Relaxed surfaces of Cr5B6Si2 (Amm2)

Miller indices refer to the conventional cell with roughly a = 2.9 Å, b = 2.9 Å, c = 28.4 Å. A slab's termination, or an adsorbate's site, needn't be the most stable one. Unless it was free, the lattice is the bulk crystal's, which may come from another functional.

A (001) slab (12 B, 10 Cr and 4 Si atoms), relaxed in RPBE with the first 12 atoms held:
26
Lattice="2.9338 0 0 0 5.8101 0 0 0 26.1897" pbc="T T F"
Si 0 1.452 5.748
Si 0 4.357 5.748
Cr 1.467 2.904 7.425
Cr 1.467 5.809 7.425
B 0 1.452 8.026
B 0 4.357 8.026
B 0 0 9.051
B 0 2.905 9.051
Cr 1.467 1.453 9.683
Cr 1.467 4.358 9.683
Cr 0 0 11.374
Cr 0 2.905 11.374
B 1.467 1.452 11.99
B 1.467 4.358 11.99
B 0 1.452 12.957
B 0 4.358 12.957
Cr 1.467 0 13.819
Cr 1.467 2.905 13.819
B 0 1.453 14.705
B 0 4.358 14.705
B 1.467 1.453 15.674
B 1.467 4.358 15.674
Cr 0 0 16.249
Cr 0 2.905 16.249
Si 1.467 1.453 17.966
Si 1.467 4.358 17.966

A (001) slab (12 B, 10 Cr and 4 Si atoms), relaxed in RPBE with the first 14 atoms held:
26
Lattice="2.9338 0 0 0 5.8101 0 0 0 26.1897" pbc="T T F"
Si 1.467 1.453 5.736
Si 1.467 4.358 5.736
Cr 0 0 7.449
Cr 0 2.905 7.449
B 1.467 1.453 8.027
B 1.467 4.358 8.027
B 0 1.453 8.997
B 0 4.358 8.997
Cr 1.467 0 9.875
Cr 1.467 2.905 9.875
B 0 1.452 10.748
B 0 4.358 10.748
B 1.467 1.452 11.716
B 1.467 4.358 11.716
Cr 0 0 12.343
Cr 0 2.905 12.343
Cr 1.467 1.453 13.996
Cr 1.467 4.358 13.996
B 0 0 14.642
B 0 2.905 14.642
B 0 1.452 15.664
B 0 4.357 15.664
Cr 1.467 2.904 16.26
Cr 1.467 5.809 16.26
Si 0 1.452 17.947
Si 0 4.357 17.947

A (001) slab with CO added as an adsorbate (36 B, 1 C, 30 Cr, 1 O and 12 Si atoms), relaxed in RPBE with the first 42 atoms held:
80
Lattice="2.9338 5.8101 0 -5.8675 5.8101 0 0 0 26.1897" pbc="T T F"
Si -1.467 1.453 5.736
Si -4.401 4.358 5.736
Si -1.467 4.358 5.736
Si 1.467 4.358 5.736
Si -4.401 7.263 5.736
Si -1.467 7.263 5.736
Cr 0 0 7.449
Cr -2.934 2.905 7.449
Cr 0 2.905 7.449
Cr -2.934 5.81 7.449
Cr 0 5.81 7.449
Cr -2.934 8.715 7.449
B -1.467 1.453 8.027
B -4.401 4.358 8.027
B -1.467 4.358 8.027
B 1.467 4.358 8.027
B -4.401 7.263 8.027
B -1.467 7.263 8.027
B 0 1.453 8.997
B -2.934 4.358 8.997
B 0 4.358 8.997
B -2.934 7.263 8.997
B 0 7.263 8.997
B -2.934 10.168 8.997
Cr -1.467 2.905 9.875
Cr 1.467 2.905 9.875
Cr -4.401 5.81 9.875
Cr -1.467 5.81 9.875
Cr 1.467 5.81 9.875
Cr -1.467 8.715 9.875
B 0 1.452 10.748
B -2.934 4.358 10.748
B 0 4.358 10.748
B -2.934 7.263 10.748
B 0 7.263 10.748
B -2.934 10.168 10.748
B -1.467 1.452 11.716
B -4.401 4.358 11.716
B -1.467 4.358 11.716
B 1.467 4.358 11.716
B -4.401 7.263 11.716
B -1.467 7.263 11.716
Cr 0 0 12.343
Cr -2.934 2.905 12.335
Cr 0.001 2.905 12.341
Cr -2.936 5.812 12.339
Cr 0.002 5.808 12.339
Cr -2.935 8.715 12.341
Cr -4.406 4.38 13.995
Cr -1.464 4.381 13.999
Cr 1.468 4.378 14.003
Cr -4.402 7.242 14.002
Cr -1.469 7.239 13.999
Cr 1.472 7.241 13.995
B -2.934 2.905 14.596
B -0.006 2.907 14.617
B -2.928 8.714 14.616
B 0 0 14.687
B -2.935 5.821 14.675
B 0.001 5.799 14.676
B -2.934 4.364 15.609
B 0 7.256 15.609
B -0.005 1.451 15.666
B -0.006 4.36 15.674
B -2.928 7.26 15.673
B -2.928 10.169 15.666
Cr -1.49 2.904 16.226
Cr 1.467 2.905 16.184
Cr -1.444 8.716 16.224
Cr -4.396 5.801 16.362
Cr -1.467 5.811 16.384
Cr 1.463 5.819 16.363
Si -2.938 4.215 17.812
Si -0.001 7.405 17.812
Si 0.061 1.641 17.95
Si 0.055 4.154 17.98
Si -2.992 7.464 17.98
Si -2.985 9.977 17.953
C -0.004 8.716 19.381
O -0.004 8.716 20.564

A (001) slab with CO added as an adsorbate (36 B, 1 C, 30 Cr, 1 O and 12 Si atoms), relaxed in RPBE with the first 36 atoms held:
80
Lattice="2.9338 5.8101 0 -5.8675 5.8101 0 0 0 26.1897" pbc="T T F"
Si 0 1.452 5.748
Si -2.934 4.357 5.748
Si 0 4.357 5.748
Si -2.934 7.262 5.748
Si 0 7.262 5.748
Si -2.934 10.167 5.748
Cr -1.467 2.904 7.425
Cr 1.467 2.904 7.425
Cr -4.401 5.809 7.425
Cr -1.467 5.809 7.425
Cr 1.467 5.809 7.425
Cr -1.467 8.715 7.425
B 0 1.452 8.026
B -2.934 4.357 8.026
B 0 4.357 8.026
B -2.934 7.262 8.026
B 0 7.262 8.026
B -2.934 10.167 8.026
B 0 0 9.051
B -2.934 2.905 9.051
B 0 2.905 9.051
B -2.934 5.81 9.051
B 0 5.81 9.051
B -2.934 8.715 9.051
Cr -1.467 1.453 9.683
Cr -4.401 4.358 9.683
Cr -1.467 4.358 9.683
Cr 1.467 4.358 9.683
Cr -4.401 7.263 9.683
Cr -1.467 7.263 9.683
Cr 0 0 11.374
Cr -2.934 2.905 11.374
Cr 0 2.905 11.374
Cr -2.934 5.81 11.374
Cr 0 5.81 11.374
Cr -2.934 8.715 11.374
B -1.468 1.453 11.989
B -1.466 4.357 11.988
B 1.467 4.357 11.985
B -4.4 7.264 11.985
B -1.467 7.263 11.984
B -1.468 10.167 11.985
B 0.004 1.455 12.952
B -2.938 4.355 12.952
B 0.004 4.359 12.957
B -2.933 7.257 12.953
B -0.005 7.261 12.957
B -2.935 10.173 12.953
Cr -1.467 2.905 13.804
Cr -4.401 5.81 13.824
Cr -1.469 5.8 13.826
Cr 1.468 5.819 13.826
Cr -4.394 8.718 13.811
Cr -1.474 8.712 13.811
B 0.01 1.441 14.699
B -2.944 4.369 14.699
B 0.013 4.384 14.711
B -2.93 7.229 14.7
B -0.013 7.235 14.71
B -2.937 10.202 14.701
B -1.466 4.37 15.604
B 1.465 7.25 15.604
B -4.401 4.366 15.663
B 1.466 4.38 15.678
B -1.466 7.239 15.678
B -4.4 7.254 15.663
Cr -2.916 2.901 16.235
Cr -0.019 2.909 16.238
Cr -2.933 8.715 16.166
Cr -0.001 0.018 16.317
Cr -2.932 5.792 16.317
Cr 0.001 5.81 16.375
Si -1.458 1.597 17.814
Si -1.482 4.214 17.814
Si 1.589 4.189 17.998
Si -4.295 7.416 17.953
Si -1.589 7.43 17.999
Si -1.572 10.013 17.955
C -1.476 2.906 19.394
O -1.482 2.906 20.577

A (001) slab (36 B, 30 Cr and 12 Si atoms), relaxed in RPBE with the first 42 atoms held:
78
Lattice="2.9338 5.8101 0 -5.8675 5.8101 0 0 0 26.1897" pbc="T T F"
Si -1.467 1.453 5.736
Si -4.401 4.358 5.736
Si -1.467 4.358 5.736
Si 1.467 4.358 5.736
Si -4.401 7.263 5.736
Si -1.467 7.263 5.736
Cr 0 0 7.449
Cr -2.934 2.905 7.449
Cr 0 2.905 7.449
Cr -2.934 5.81 7.449
Cr 0 5.81 7.449
Cr -2.934 8.715 7.449
B -1.467 1.453 8.027
B -4.401 4.358 8.027
B -1.467 4.358 8.027
B 1.467 4.358 8.027
B -4.401 7.263 8.027
B -1.467 7.263 8.027
B 0 1.453 8.997
B -2.934 4.358 8.997
B 0 4.358 8.997
B -2.934 7.263 8.997
B 0 7.263 8.997
B -2.934 10.168 8.997
Cr -1.467 2.905 9.875
Cr 1.467 2.905 9.875
Cr -4.401 5.81 9.875
Cr -1.467 5.81 9.875
Cr 1.467 5.81 9.875
Cr -1.467 8.715 9.875
B 0 1.452 10.748
B -2.934 4.358 10.748
B 0 4.358 10.748
B -2.934 7.263 10.748
B 0 7.263 10.748
B -2.934 10.168 10.748
B -1.467 1.452 11.716
B -4.401 4.358 11.716
B -1.467 4.358 11.716
B 1.467 4.358 11.716
B -4.401 7.263 11.716
B -1.467 7.263 11.716
Cr 0 0 12.343
Cr -2.934 2.905 12.341
Cr 0 2.905 12.34
Cr -2.933 5.81 12.343
Cr 0 5.81 12.343
Cr -2.934 8.715 12.34
Cr -4.4 4.391 13.998
Cr -1.468 4.391 13.998
Cr 1.466 4.392 13.996
Cr -4.4 7.229 13.996
Cr -1.466 7.229 13.998
Cr 1.466 7.229 13.998
B -2.934 2.905 14.601
B -0.001 2.905 14.595
B -2.933 8.715 14.595
B 0 0 14.695
B -2.933 5.81 14.697
B 0 5.811 14.697
B 0 1.45 15.661
B -2.934 4.36 15.666
B -0.001 4.36 15.66
B -2.933 7.26 15.66
B 0 7.26 15.666
B -2.933 10.17 15.66
Cr -1.466 2.903 16.169
Cr 1.467 2.906 16.162
Cr -1.468 8.716 16.169
Cr -4.401 5.813 16.383
Cr -1.467 5.81 16.386
Cr 1.467 5.807 16.384
Si 0.013 1.676 17.931
Si -2.931 4.143 17.936
Si 0.007 4.137 17.929
Si -2.945 7.483 17.931
Si -0.005 7.48 17.933
Si -2.94 9.943 17.931

A (001) slab (36 B, 30 Cr and 12 Si atoms), relaxed in RPBE with the first 36 atoms held:
78
Lattice="2.9338 5.8101 0 -5.8675 5.8101 0 0 0 26.1897" pbc="T T F"
Si 0 1.452 5.748
Si -2.934 4.357 5.748
Si 0 4.357 5.748
Si -2.934 7.262 5.748
Si 0 7.262 5.748
Si -2.934 10.167 5.748
Cr -1.467 2.904 7.425
Cr 1.467 2.904 7.425
Cr -4.401 5.809 7.425
Cr -1.467 5.809 7.425
Cr 1.467 5.809 7.425
Cr -1.467 8.715 7.425
B 0 1.452 8.026
B -2.934 4.357 8.026
B 0 4.357 8.026
B -2.934 7.262 8.026
B 0 7.262 8.026
B -2.934 10.167 8.026
B 0 0 9.051
B -2.934 2.905 9.051
B 0 2.905 9.051
B -2.934 5.81 9.051
B 0 5.81 9.051
B -2.934 8.715 9.051
Cr -1.467 1.453 9.683
Cr -4.401 4.358 9.683
Cr -1.467 4.358 9.683
Cr 1.467 4.358 9.683
Cr -4.401 7.263 9.683
Cr -1.467 7.263 9.683
Cr 0 0 11.374
Cr -2.934 2.905 11.374
Cr 0 2.905 11.374
Cr -2.934 5.81 11.374
Cr 0 5.81 11.374
Cr -2.934 8.715 11.374
B -1.467 1.454 11.988
B -4.4 4.357 11.988
B -1.467 4.357 11.988
B 1.467 4.357 11.988
B -4.4 7.263 11.989
B -1.467 7.264 11.988
B 0 1.449 12.955
B -2.934 4.36 12.956
B -0.001 4.361 12.954
B -2.933 7.259 12.955
B -0.001 7.26 12.956
B -2.934 10.172 12.955
Cr -1.467 2.905 13.805
Cr 1.467 2.905 13.803
Cr -4.4 5.809 13.832
Cr -1.467 5.811 13.832
Cr 1.465 5.811 13.832
Cr -1.469 8.716 13.805
B -0.001 1.419 14.703
B -2.934 4.389 14.705
B -0.002 4.39 14.702
B -2.933 7.23 14.704
B -0.001 7.232 14.705
B -2.934 10.201 14.704
B -4.401 4.375 15.667
B -1.468 4.376 15.666
B 1.465 4.375 15.661
B -4.401 7.245 15.662
B -1.468 7.246 15.667
B 1.466 7.244 15.666
Cr -2.933 2.905 16.17
Cr -0.003 2.904 16.164
Cr -2.933 8.716 16.167
Cr 0 5.809 16.349
Cr 0 0 16.351
Cr -2.934 5.811 16.353
Si -1.472 1.649 17.944
Si -1.46 4.154 17.947
Si 1.448 4.157 17.937
Si -4.406 7.471 17.939
Si -1.466 7.466 17.947
Si -1.478 9.966 17.941
